Relaxed surfaces of AcNiGe2 (Cmcm)

Miller indices refer to the conventional cell with roughly a = 4.4 Å, b = 17.4 Å, c = 4.3 Å. A slab's termination, or an adsorbate's site, needn't be the most stable one. Unless it was free, the lattice is the bulk crystal's, which may come from another functional.

A (110) slab (4 Ac, 8 Ge and 4 Ni atoms), relaxed in RPBE:
16
Lattice="4.3954 0 0 0 9.0067 0 0 0 23.5544" pbc="T T F"
Ac 1.099 7.017 8.124
Ge 3.297 4.673 8.484
Ni 1.099 3.701 8.995
Ge 1.099 1.276 9.062
Ge 3.297 8.888 9.826
Ni 3.297 6.513 10.383
Ge 1.099 5.352 10.769
Ac 3.297 2.906 11.261
Ac 1.099 8.344 12.293
Ge 3.297 5.898 12.786
Ni 1.099 4.737 13.171
Ge 1.099 2.362 13.729
Ge 3.297 0.967 14.492
Ni 3.297 7.549 14.559
Ge 1.099 6.578 15.07
Ac 3.297 4.233 15.43

A (110) slab with O added as an adsorbate (8 Ac, 16 Ge, 8 Ni and 1 O atoms), relaxed in RPBE with the first 18 atoms held:
33
Lattice="8.7909 0 0 0 9.0067 0 0 0 23.5544" pbc="T T F"
Ac 1.099 7.017 6.874
Ac 5.494 7.017 6.874
Ge 3.297 4.673 7.234
Ge 7.692 4.673 7.234
Ni 1.099 3.701 7.745
Ni 5.494 3.701 7.745
Ge 1.099 1.276 7.812
Ge 5.494 1.276 7.812
Ge 3.297 8.888 8.576
Ge 7.692 8.888 8.576
Ni 3.297 6.513 9.133
Ni 7.692 6.513 9.133
Ge 1.099 5.352 9.519
Ge 5.494 5.352 9.519
Ac 3.297 2.906 10.011
Ac 7.692 2.906 10.011
Ac 1.099 8.344 11.043
Ac 5.494 8.344 11.043
Ge 3.299 5.841 11.596
Ge 7.689 5.841 11.596
Ni 1.099 4.733 11.927
Ni 5.494 4.711 11.891
Ge 1.099 2.33 12.389
Ge 5.494 2.398 12.562
Ge 3.319 0.958 13.184
Ge 7.669 0.958 13.183
Ni 3.322 7.536 13.313
Ni 7.668 7.537 13.313
Ge 1.1 6.621 13.7
Ge 5.496 6.443 13.752
Ac 3.017 4.081 14.549
Ac 7.973 4.08 14.549
O 1.099 3.858 15.667

A (110) slab with O added as an adsorbate (8 Ac, 16 Ge, 8 Ni and 1 O atoms), relaxed in RPBE with the first 18 atoms held:
33
Lattice="8.7909 0 0 0 9.0067 0 0 0 23.5544" pbc="T T F"
Ac 1.099 7.017 6.874
Ac 5.494 7.017 6.874
Ge 3.297 4.673 7.234
Ge 7.692 4.673 7.234
Ni 1.099 3.701 7.745
Ni 5.494 3.701 7.745
Ge 1.099 1.276 7.812
Ge 5.494 1.276 7.812
Ge 3.297 8.888 8.576
Ge 7.692 8.888 8.576
Ni 3.297 6.513 9.133
Ni 7.692 6.513 9.133
Ge 1.099 5.352 9.519
Ge 5.494 5.352 9.519
Ac 3.297 2.906 10.011
Ac 7.692 2.906 10.011
Ac 1.099 8.344 11.043
Ac 5.494 8.344 11.043
Ge 3.305 5.869 11.553
Ge 7.684 5.869 11.553
Ni 1.099 4.74 11.855
Ni 5.494 4.726 11.911
Ge 1.099 2.353 12.467
Ge 5.494 2.372 12.541
Ge 3.315 0.95 13.211
Ge 7.674 0.95 13.211
Ni 3.295 7.506 13.348
Ni 7.694 7.506 13.348
Ge 5.494 6.521 13.766
Ge 1.099 6.839 14.041
Ac 3.15 4.266 14.301
Ac 7.838 4.266 14.301
O 1.099 5.182 15.162

A (110) slab (8 Ac, 16 Ge and 8 Ni atoms), relaxed in RPBE with the first 18 atoms held:
32
Lattice="8.7909 0 0 0 9.0067 0 0 0 23.5544" pbc="T T F"
Ac 1.099 7.017 6.874
Ac 5.494 7.017 6.874
Ge 3.297 4.673 7.234
Ge 7.692 4.673 7.234
Ni 1.099 3.701 7.745
Ni 5.494 3.701 7.745
Ge 1.099 1.276 7.812
Ge 5.494 1.276 7.812
Ge 3.297 8.888 8.576
Ge 7.692 8.888 8.576
Ni 3.297 6.513 9.133
Ni 7.692 6.513 9.133
Ge 1.099 5.352 9.519
Ge 5.494 5.352 9.519
Ac 3.297 2.906 10.011
Ac 7.692 2.906 10.011
Ac 1.099 8.344 11.043
Ac 5.494 8.344 11.043
Ge 3.297 5.884 11.531
Ge 7.692 5.884 11.531
Ni 1.099 4.727 11.926
Ni 5.494 4.727 11.926
Ge 1.099 2.345 12.485
Ge 5.494 2.346 12.485
Ge 3.297 0.954 13.224
Ge 7.692 0.954 13.224
Ni 3.297 7.539 13.303
Ni 7.692 7.539 13.303
Ge 1.099 6.565 13.813
Ge 5.494 6.566 13.813
Ac 3.297 4.211 14.169
Ac 7.692 4.211 14.169
